Relaxed point defects in Mg2TeO5 (C2/c)

Each is one defect in a periodic cell, named by the atoms that it adds and removes. Nearby atoms may have rearranged, and its site needn't be the most stable one. Unless it was free, the lattice is the bulk crystal's, which may come from another functional.

Te in place of one O atom (Mg24O59Te13, charge +1, atomic moments summing to 0.9 μB), loosely relaxed in r2SCAN:
96
Lattice="-10.3604 0 -0.0092 -2.4435 7.7293 -6.6451 -2.4435 -7.7293 -6.6451" pbc="T T T"
O -13.847 0.666 -12.289
Mg -9.378 -0.104 -11.803
O -5.603 -1.043 -11.69
O -10.747 1.639 -11.682
Mg -12.202 -0.074 -11.527
O -7.782 0.655 -11.101
O -12.904 -1.807 -10.873
O -10.502 -0.94 -10.277
Te -11.433 -2.575 -10.003
Te -6.38 -0.031 -9.97
Te -11.353 2.564 -10.022
O -6.986 3.062 -9.881
O -7.26 -1.678 -9.698
O -12.307 0.94 -9.666
Te -5.122 2.429 -9.446
O -9.96 -3.34 -9.124
O -9.914 1.849 -9.074
O -4.728 4.466 -9.099
O -4.838 -0.795 -9.024
Mg -10.694 -5.061 -8.452
O -7.049 -4.221 -8.42
Mg -5.538 -2.505 -8.395
Mg -10.609 0.082 -8.431
Mg -10.644 5.203 -8.431
O -12.079 -1.649 -8.326
Mg -3.18 -0.092 -8.316
O -7.32 0.765 -8.334
O -12.013 3.493 -8.327
Mg -3.201 -5.071 -8.249
Mg -8.454 -2.468 -8.216
Mg -8.264 2.59 -8.232
Mg -3.154 5.221 -8.193
O -3.887 -3.29 -7.668
O -8.988 4.417 -7.737
O -9.15 -5.898 -7.605
O -3.608 1.672 -7.532
O -9.21 -0.821 -7.419
O -11.866 -4.199 -7.055
O -6.751 -6.763 -7.01
O -11.916 6.02 -6.955
O -6.742 -1.612 -6.934
O -6.744 3.522 -6.931
O -11.552 0.959 -6.821
Te -7.692 -5.137 -6.72
Te -12.813 -2.572 -6.693
Te -12.55 2.534 -6.671
Te -7.644 5.181 -6.676
Te -7.708 0.002 -6.633
Mg -5.059 2.618 -6.588
Te -2.473 7.668 -6.626
O -3.455 4.012 -6.469
O -8.607 -3.507 -6.407
O -3.313 -0.895 -6.404
O -3.323 -6.094 -6.338
O -8.58 1.657 -6.262
O -8.592 6.796 -6.345
O -6.133 0.896 -5.859
O -6.225 -4.364 -5.843
O -11.375 -1.908 -5.686
O -11.289 3.426 -5.658
O -6.196 5.854 -5.709
Mg -11.901 -5.169 -5.347
Mg -4.729 -5.332 -5.171
Mg -6.909 -2.632 -5.152
O -3.167 -3.475 -5.112
Mg -12.003 -0.123 -5.098
Mg -4.578 -0.036 -4.983
O -3.082 1.664 -5.012
Mg -7.082 2.521 -4.956
O -8.375 4.235 -5.03
Mg -12.05 5.14 -5.013
Mg -9.751 -2.65 -4.907
O -8.26 -0.897 -4.928
Mg -4.582 5.121 -4.879
Mg -9.809 2.453 -4.846
O -5.242 3.217 -4.542
O -5.371 -1.73 -4.376
O -10.377 -4.448 -4.31
O -10.465 0.697 -4.194
O -8.02 -3.51 -3.668
O -2.924 -0.84 -3.659
O -2.97 4.23 -3.671
O -8.099 1.618 -3.557
Te -3.884 -2.45 -3.414
Te -3.83 2.569 -3.379
Te -9.01 -0.028 -3.268
O -4.797 0.968 -3.115
O -9.924 3.513 -3.065
O -9.901 -1.691 -3.038
O -2.402 1.889 -2.369
O -7.557 -0.734 -2.33
Mg -3.06 0.1 -1.767
O -4.508 -1.523 -1.615
Mg -5.951 0.088 -1.581
O -9.687 0.9 -1.625
O -1.466 -0.734 -0.985

Te in place of one O atom (Mg24O59Te13, charge +5, atomic moments summing to 0.8 μB), loosely relaxed in r2SCAN:
96
Lattice="-10.3604 0 -0.0092 -2.4435 7.7293 -6.6451 -2.4435 -7.7293 -6.6451" pbc="T T T"
Te -4.969 0.039 -13.242
O -13.865 0.797 -12.251
Mg -9.345 -0.088 -11.742
O -10.954 1.7 -11.687
O -5.644 -0.968 -11.64
Mg -12.253 -0.178 -11.61
O -7.766 0.825 -10.957
O -12.997 -1.803 -10.851
O -10.669 -0.82 -10.279
Te -11.514 -2.54 -9.996
Te -11.25 2.592 -9.969
Te -6.39 -0.025 -9.929
Te -4.093 2.454 -9.843
O -7.039 3.367 -9.779
O -7.281 -1.641 -9.659
O -12.637 1.2 -9.744
O -9.99 -3.262 -9.17
O -4.566 4.211 -9.128
O -4.837 -0.713 -8.999
O -9.932 1.745 -9.034
Mg -10.756 -5.011 -8.672
O -7.078 -4.232 -8.407
Mg -5.511 -2.502 -8.366
O -12.126 -1.658 -8.29
Mg -10.601 -0.028 -8.345
O -7.089 0.854 -8.288
O -12.033 3.498 -8.342
Mg -10.635 5.302 -8.315
Mg -3.24 -5.104 -8.245
Mg -8.469 -2.489 -8.209
Mg -8.196 2.614 -8.224
Mg -3.165 5.317 -8.167
Mg -3.195 -0.128 -8.125
O -3.871 1.875 -7.909
O -9.023 4.386 -7.704
O -9.254 -5.864 -7.557
O -3.905 -3.34 -7.568
O -9.119 -0.805 -7.462
O -11.826 -4.238 -7.08
O -6.81 -6.786 -6.997
O -11.893 0.897 -7.025
O -6.718 -1.653 -6.881
O -6.749 3.491 -6.859
O -11.929 6.106 -6.882
Te -7.655 -5.125 -6.761
Te -12.63 2.575 -6.694
Te -7.666 5.14 -6.652
Te -2.434 -2.659 -6.62
Te -7.653 0.001 -6.615
Mg -5.11 2.586 -6.525
O -3.494 4.02 -6.496
O -3.501 -6.104 -6.424
O -8.783 -3.625 -6.379
O -8.603 6.781 -6.433
O -3.35 -0.987 -6.295
O -8.588 1.626 -6.312
Mg -10.509 -5.218 -6.053
O -6.28 -4.38 -5.772
O -6.115 0.859 -5.79
O -11.346 -1.92 -5.709
O -11.335 3.374 -5.687
O -6.251 5.869 -5.659
O -3.226 1.643 -5.184
Mg -4.628 -5.173 -5.101
Mg -6.847 -2.611 -5.064
Mg -12.07 -0.195 -5.056
O -3.118 -3.549 -4.984
Mg -7.119 2.538 -4.971
O -8.441 4.262 -5.024
Mg -12.098 5.135 -5.019
Mg -9.712 -2.497 -4.869
O -8.26 -0.913 -4.928
Mg -4.645 -0.178 -4.893
Mg -9.822 2.453 -4.863
Mg -4.645 5.138 -4.833
O -5.29 3.223 -4.499
O -10.494 0.671 -4.259
O -10.505 -4.362 -4.197
O -5.277 -1.906 -4.216
O -8.059 -3.485 -3.662
O -3.014 4.229 -3.675
O -2.844 -1.061 -3.552
O -8.139 1.617 -3.626
Te -3.862 2.554 -3.411
Te -3.822 -2.662 -3.335
Te -9.042 -0.014 -3.276
O -4.774 0.916 -3.104
O -9.962 3.523 -3.072
O -9.911 -1.679 -3.007
O -2.408 1.847 -2.488
O -7.569 -0.704 -2.361
Mg -3.053 0.062 -1.78
O -4.365 -1.78 -1.643
Mg -5.995 0.101 -1.596
O -9.698 0.925 -1.639
O -1.49 -0.736 -0.938

Te in place of one Mg atom (Mg23O60Te13, charge +4), loosely relaxed in r2SCAN:
96
Lattice="-10.3604 0 -0.0092 -2.4435 7.7293 -6.6451 -2.4435 -7.7293 -6.6451" pbc="T T T"
O -13.77 0.865 -12.314
Mg -9.285 -0.087 -11.727
O -5.494 -0.868 -11.648
O -10.822 1.677 -11.622
Mg -12.129 -0.104 -11.508
O -7.62 0.741 -10.957
O -12.884 -1.844 -10.896
O -10.523 -0.898 -10.254
O -5.146 1.752 -10.294
O -5.312 -3.543 -10.235
Te -11.406 -2.569 -9.996
Te -6.265 -0.062 -9.964
Te -11.392 2.529 -9.931
O -12.302 -4.221 -9.659
O -7.171 -1.672 -9.735
O -12.428 0.978 -9.724
O -7.171 3.487 -9.663
O -4.776 -0.716 -9.066
O -9.983 -3.273 -9.012
O -9.945 1.82 -9.027
O -4.82 4.407 -9.028
Mg -10.606 -5.082 -8.522
Mg -3.222 -5.082 -8.419
Mg -5.467 -2.533 -8.4
O -6.857 0.952 -8.372
O -12.13 3.49 -8.357
Mg -10.677 5.224 -8.414
O -6.966 -4.232 -8.316
O -12.104 -1.639 -8.306
Mg -10.632 0.059 -8.348
Mg -5.497 2.688 -8.289
Mg -8.361 -2.508 -8.234
Mg -3.21 0.133 -8.202
Mg -8.376 2.662 -8.17
Mg -3.232 5.204 -8.249
O -9.121 -5.903 -7.576
O -3.816 -3.361 -7.598
O -9.018 -0.73 -7.635
O -3.894 1.875 -7.574
O -9.079 4.434 -7.611
O -6.674 -1.656 -6.973
O -11.897 0.916 -6.958
O -6.719 -6.775 -6.894
O -6.719 3.523 -6.924
O -11.786 6.132 -6.895
O -11.759 -4.286 -6.831
Te -7.667 -5.141 -6.673
Te -12.809 -2.483 -6.705
Te -7.592 -0.017 -6.665
Te -2.439 2.569 -6.622
Te -7.655 5.154 -6.621
O -8.605 -3.509 -6.386
O -3.425 -0.933 -6.372
O -8.519 1.617 -6.384
O -3.32 4.252 -6.37
O -8.564 6.8 -6.348
O -3.258 -6.014 -6.235
O -6.244 -4.388 -5.715
O -11.389 -1.849 -5.694
O -6.152 0.708 -5.725
O -11.326 3.291 -5.728
O -6.184 5.879 -5.705
Te -12.135 -5.201 -5.145
Mg -6.895 -2.629 -5.13
Mg -6.848 2.47 -5.098
O -3.041 -3.644 -5.012
O -8.311 -0.953 -5.01
Mg -12.053 -0.046 -5.038
O -3.111 1.636 -4.97
O -8.319 4.216 -4.985
Mg -12.019 5.028 -5.046
Mg -9.741 -2.612 -4.934
Mg -4.588 -0.096 -4.867
Mg -9.728 2.48 -4.926
Mg -4.598 5.015 -4.937
Mg -4.77 -5.158 -4.831
O -10.634 -4.421 -4.328
O -5.222 -1.941 -4.333
O -10.442 0.736 -4.251
O -5.262 3.276 -4.287
O -8.207 -3.527 -3.687
O -2.907 -0.969 -3.61
O -8.064 1.616 -3.637
Te -8.98 -0.023 -3.362
Te -3.832 2.557 -3.32
Te -3.858 -2.559 -3.225
O -9.935 -1.643 -3.029
O -4.75 0.911 -3.021
O -7.551 -0.746 -2.397
O -2.397 1.819 -2.348
Mg -3.124 0.086 -1.749
O -4.523 -1.631 -1.648
Mg -5.977 0.078 -1.558
O -9.705 0.935 -1.626
O -1.489 -0.719 -0.935
Te -10.367 -0.066 -0.069

Te in place of one Mg atom (Mg23O60Te13, charge +2), loosely relaxed in r2SCAN:
96
Lattice="-10.3604 0 -0.0092 -2.4435 7.7293 -6.6451 -2.4435 -7.7293 -6.6451" pbc="T T T"
O -13.768 0.79 -12.325
Mg -9.293 -0.095 -11.747
O -5.548 -0.916 -11.638
O -10.679 1.641 -11.615
Mg -12.113 -0.094 -11.508
O -12.881 -1.839 -10.913
O -7.695 0.699 -10.933
O -10.519 -0.918 -10.253
O -5.341 1.581 -10.187
Te -11.423 -2.576 -9.983
Te -6.307 -0.065 -9.935
Te -11.297 2.567 -9.949
O -7.211 -1.693 -9.7
O -12.378 1.01 -9.737
O -7.189 3.501 -9.676
O -4.793 4.377 -9.159
O -9.991 -3.286 -9.008
O -4.822 -0.765 -9.034
O -9.917 1.787 -8.986
Mg -10.635 -5.076 -8.469
Mg -5.511 -2.535 -8.406
Mg -10.657 0.045 -8.361
Mg -5.515 2.674 -8.356
O -12.088 3.499 -8.353
Mg -10.653 5.236 -8.404
Mg -3.21 -5.076 -8.311
O -6.956 -4.233 -8.328
O -12.117 -1.632 -8.308
Mg -3.228 0.115 -8.251
O -6.966 0.905 -8.311
Mg -3.232 5.197 -8.278
Mg -8.383 -2.508 -8.207
Mg -8.366 2.662 -8.162
O -3.861 -3.315 -7.675
O -9.101 -5.886 -7.554
O -3.886 1.88 -7.627
O -9.069 4.433 -7.582
O -9.083 -0.763 -7.547
O -11.889 0.925 -6.959
O -6.694 -6.79 -6.949
O -11.866 -4.229 -6.92
O -6.694 -1.643 -6.949
O -6.702 3.509 -6.937
O -11.826 6.122 -6.905
Te -7.617 -5.149 -6.666
Te -2.515 -2.5 -6.682
Te -12.798 2.576 -6.666
Te -2.482 7.671 -6.673
Te -7.623 -0.009 -6.638
Te -7.621 5.152 -6.637
O -8.534 -3.505 -6.365
O -3.428 -0.888 -6.397
O -3.347 4.236 -6.403
O -8.531 6.803 -6.352
O -3.307 -6.078 -6.281
O -8.546 1.632 -6.343
O -6.165 -4.403 -5.747
O -11.428 -1.888 -5.672
O -6.175 0.728 -5.712
O -11.348 3.294 -5.717
O -6.167 5.868 -5.697
O -3.335 -3.415 -5.086
Mg -6.847 -2.651 -5.106
Mg -12.063 -0.061 -5.07
Mg -6.871 2.482 -5.086
Mg -12.028 5.049 -5.061
Te -12.013 -5.193 -5.028
Mg -9.704 -2.561 -4.962
O -8.299 -0.939 -4.972
O -3.129 1.645 -4.999
O -8.303 4.223 -4.982
Mg -4.598 -0.069 -4.884
Mg -9.755 2.478 -4.903
Mg -4.577 5.027 -4.924
Mg -4.692 -5.226 -4.841
O -10.253 -4.401 -4.389
O -10.446 0.711 -4.255
O -5.268 3.28 -4.294
O -5.328 -1.806 -4.217
O -7.969 -3.521 -3.586
O -2.916 -0.936 -3.628
O -8.074 1.63 -3.609
O -2.898 4.206 -3.629
Te -3.868 -2.556 -3.324
Te -8.986 -0.012 -3.324
Te -3.823 2.566 -3.34
O -9.9 -1.667 -3.04
O -4.746 0.931 -3.032
O -9.89 3.505 -3.037
O -2.372 1.839 -2.384
O -7.559 -0.708 -2.34
Mg -3.089 0.08 -1.789
O -4.47 -1.658 -1.648
Mg -5.947 0.087 -1.563
O -9.708 0.924 -1.631
O -1.482 -0.744 -0.968

Te in place of one Mg atom (Mg23O60Te13, charge +3, atomic moments summing to 0.9 μB), loosely relaxed in r2SCAN:
96
Lattice="-10.3604 0 -0.0092 -2.4435 7.7293 -6.6451 -2.4435 -7.7293 -6.6451" pbc="T T T"
O -13.766 0.811 -12.324
Mg -9.289 -0.09 -11.737
O -5.521 -0.897 -11.643
O -10.748 1.66 -11.617
Mg -12.118 -0.101 -11.508
O -12.882 -1.843 -10.904
O -7.661 0.717 -10.944
O -5.324 -3.534 -10.25
O -10.521 -0.908 -10.255
O -5.261 1.652 -10.226
Te -11.414 -2.573 -9.991
Te -6.282 -0.059 -9.954
Te -11.348 2.552 -9.942
O -7.19 -1.68 -9.718
O -12.402 0.995 -9.729
O -7.183 3.493 -9.671
O -4.8 4.384 -9.102
O -9.985 -3.279 -9.012
O -4.802 -0.742 -9.046
O -9.932 1.806 -9.009
Mg -10.621 -5.078 -8.494
Mg -3.218 -5.077 -8.366
Mg -5.49 -2.533 -8.402
Mg -10.647 0.054 -8.358
Mg -10.664 5.23 -8.408
O -6.964 -4.233 -8.323
O -12.109 -1.636 -8.306
O -6.916 0.926 -8.341
Mg -5.507 2.678 -8.32
O -12.102 3.496 -8.349
Mg -3.23 5.197 -8.263
Mg -8.372 -2.506 -8.221
Mg -3.22 0.125 -8.227
Mg -8.371 2.661 -8.168
O -9.113 -5.896 -7.564
O -3.839 -3.334 -7.638
O -9.054 -0.745 -7.591
O -3.888 1.879 -7.601
O -9.073 4.432 -7.598
O -6.69 -1.649 -6.963
O -11.893 0.92 -6.956
O -6.707 -6.782 -6.922
O -11.816 -4.254 -6.874
O -6.709 3.515 -6.931
O -11.812 6.123 -6.905
Te -7.645 -5.145 -6.668
Te -2.481 -2.49 -6.687
Te -7.61 -0.01 -6.651
Te -2.467 7.666 -6.686
Te -12.797 2.573 -6.648
Te -7.635 5.153 -6.632
O -8.573 -3.507 -6.374
O -3.428 -0.91 -6.385
O -8.534 1.627 -6.364
O -3.333 4.243 -6.382
O -8.548 6.8 -6.354
O -3.279 -6.046 -6.249
O -6.204 -4.393 -5.736
O -11.408 -1.866 -5.682
O -6.164 0.717 -5.719
O -11.338 3.292 -5.717
O -6.175 5.874 -5.702
Te -12.079 -5.21 -5.09
Mg -6.872 -2.64 -5.119
Mg -12.057 -0.052 -5.052
Mg -6.858 2.476 -5.091
Mg -12.025 5.038 -5.053
O -3.198 -3.518 -5.046
O -8.306 -0.943 -4.991
O -3.121 1.64 -4.983
O -8.311 4.219 -4.984
Mg -9.715 -2.575 -4.948
Mg -4.592 -0.081 -4.875
Mg -9.739 2.481 -4.915
Mg -4.588 5.024 -4.93
Mg -4.738 -5.197 -4.839
O -10.411 -4.399 -4.353
O -5.274 -1.874 -4.281
O -10.445 0.727 -4.251
O -5.264 3.28 -4.291
O -8.083 -3.518 -3.638
O -2.911 -0.953 -3.618
O -8.068 1.624 -3.622
Te -3.856 -2.565 -3.283
Te -8.984 -0.015 -3.343
Te -3.828 2.562 -3.329
O -9.919 -1.652 -3.036
O -4.75 0.921 -3.027
O -9.872 3.506 -3.021
O -7.556 -0.726 -2.369
O -2.386 1.827 -2.364
Mg -3.108 0.079 -1.771
O -4.492 -1.65 -1.653
Mg -5.962 0.083 -1.561
O -9.709 0.929 -1.628
O -1.487 -0.732 -0.95

Te in place of one Mg atom (Mg23O60Te13, charge +1, atomic moments summing to 0.9 μB), loosely relaxed in r2SCAN:
96
Lattice="-10.3604 0 -0.0092 -2.4435 7.7293 -6.6451 -2.4435 -7.7293 -6.6451" pbc="T T T"
O -13.615 0.932 -12.292
Mg -9.284 -0.096 -11.747
O -5.604 -1.036 -11.559
O -10.658 1.643 -11.606
Mg -12.098 -0.073 -11.49
O -12.879 -1.826 -10.914
O -7.686 0.688 -10.936
O -10.505 -0.926 -10.255
O -5.325 1.538 -10.193
Te -11.426 -2.575 -9.982
Te -6.302 -0.102 -9.94
Te -11.294 2.574 -9.939
O -7.241 -1.709 -9.652
O -12.33 0.991 -9.693
O -7.18 3.495 -9.686
O -4.798 4.382 -9.166
O -9.993 -3.297 -9.016
O -4.83 -0.778 -8.993
O -9.903 1.796 -8.984
Mg -10.649 -5.093 -8.48
Mg -5.525 -2.543 -8.392
Mg -10.664 0.057 -8.369
Mg -5.508 2.663 -8.387
Mg -10.65 5.246 -8.403
Mg -3.208 -5.078 -8.283
O -6.953 -4.236 -8.317
O -12.107 -1.624 -8.307
Mg -3.228 0.11 -8.254
O -6.971 0.896 -8.316
O -12.084 3.489 -8.338
Mg -3.22 5.172 -8.279
Mg -8.403 -2.513 -8.187
Mg -8.351 2.663 -8.175
O -3.852 -3.293 -7.697
O -9.086 -5.874 -7.574
O -3.887 1.87 -7.633
O -9.06 4.431 -7.589
O -9.097 -0.76 -7.539
O -6.691 -6.789 -6.946
O -11.839 -4.188 -6.936
O -6.701 -1.649 -6.934
O -11.887 0.925 -6.949
O -6.692 3.509 -6.947
O -11.845 6.005 -6.929
Te -7.618 -5.149 -6.658
Te -2.513 -2.497 -6.677
Te -12.804 2.568 -6.664
Te -2.513 7.613 -6.697
Te -7.625 -0.009 -6.642
Te -7.616 5.152 -6.641
O -8.541 -3.506 -6.352
O -3.424 -0.877 -6.402
O -8.539 1.639 -6.358
O -3.379 4.201 -6.395
O -8.527 6.804 -6.351
O -3.326 -5.909 -6.27
O -6.172 -4.395 -5.739
O -11.43 -1.875 -5.664
O -6.169 0.729 -5.724
O -11.361 3.284 -5.7
O -6.168 5.86 -5.689
Te -12.022 -5.213 -5.065
O -3.382 -3.361 -5.101
Mg -6.857 -2.645 -5.091
Mg -12.068 -0.057 -5.072
Mg -6.863 2.484 -5.101
Mg -12.033 5.047 -5.059
O -8.292 -0.934 -4.973
O -3.141 1.638 -4.995
O -8.306 4.226 -4.99
Mg -4.681 -5.229 -4.862
Mg -9.716 -2.56 -4.945
Mg -4.6 -0.072 -4.886
Mg -9.747 2.484 -4.915
Mg -4.575 5.027 -4.901
O -10.241 -4.392 -4.347
O -10.436 0.709 -4.311
O -5.273 3.277 -4.282
O -5.35 -1.791 -4.192
O -7.95 -3.516 -3.566
O -2.933 -0.924 -3.64
O -8.057 1.642 -3.648
O -2.901 4.194 -3.616
Te -3.868 -2.554 -3.339
Te -8.995 0.012 -3.329
Te -3.825 2.561 -3.333
O -9.901 -1.652 -3.05
O -4.752 0.929 -3.028
O -9.899 3.512 -3.05
O -2.372 1.832 -2.382
O -7.566 -0.691 -2.34
Mg -3.097 0.072 -1.796
O -4.474 -1.658 -1.65
O -9.702 0.974 -1.722
Mg -5.951 0.087 -1.562
O -1.535 -0.806 -1.007
